Relaxed point defects in CuAlTeS (Cc)

Each is one defect in a periodic cell, named by the atoms that it adds and removes. Nearby atoms may have rearranged, and its site needn't be the most stable one. Unless it was free, the lattice is the bulk crystal's, which may come from another functional.

One Cu vacancy (Al16Cu15S16Te16), relaxed in r2SCAN:
63
Lattice="-8.0033 -8.001 -0.0038 8.0033 -8.001 0.0038 -23.7937 0 11.2149" pbc="T T T"
Al 0.37 -11.182 0.036
Cu -4.001 -10.804 -0.002
Cu 4.001 -10.806 0.005
Cu -0.002 -6.793 0.002
Al 0.365 -3.122 0.03
Te -7.784 -8.885 1.301
Te -3.781 -12.985 1.39
S -3.772 -8.972 1.393
Te 0.21 -8.957 1.401
Te -3.787 -4.979 1.402
S 0.233 -4.975 1.397
S -7.759 -4.947 1.435
S -3.763 -0.969 1.387
Al -5.63 -8.861 2.749
Cu -5.938 -13.217 2.795
Cu -9.89 -9.197 2.761
Cu -1.95 -9.202 2.807
Cu -5.947 -5.205 2.819
Al -9.554 -4.823 2.779
Al -1.578 -4.839 2.796
Al -5.577 -0.843 2.786
Te -9.741 -15.027 4.208
Te -13.731 -11.023 4.208
S -9.714 -11.014 4.191
Te -5.748 -11.042 4.187
S -13.722 -7.034 4.202
Te -9.742 -7.026 4.189
S -5.72 -7.05 4.193
S -9.733 -3.022 4.209
Cu -11.906 -14.801 5.609
Al -11.524 -11.135 5.603
Cu -15.901 -10.789 5.605
Cu -7.892 -10.807 5.611
Al -15.536 -7.157 5.611
Al -7.534 -7.159 5.589
Cu -11.89 -6.803 5.61
Al -11.553 -3.168 5.595
Te -15.69 -12.971 6.999
Te -19.713 -8.985 6.991
S -15.679 -8.974 7.014
Te -11.696 -8.96 7.033
S -19.676 -4.963 6.991
Te -15.681 -4.969 7.019
S -11.674 -4.979 7.01
S -15.675 -0.975 7
Cu -17.848 -13.213 8.412
Cu -21.856 -9.21 8.418
Al -17.515 -8.845 8.407
Cu -17.856 -5.233 8.411
Al -21.485 -4.84 8.405
Al -17.479 -0.855 8.416
Cu -13.852 -9.144 8.462
Al -13.471 -4.893 8.451
Te -25.628 -11.05 9.814
S -21.626 -11.033 9.814
Te -17.633 -11.049 9.813
S -17.63 -7.059 9.771
S -25.614 -7.035 9.806
Te -21.646 -7.029 9.809
S -21.625 -3.023 9.808
Te -21.716 -15.013 9.911
Al -27.464 -7.163 11.168
Al -19.4 -7.166 11.165
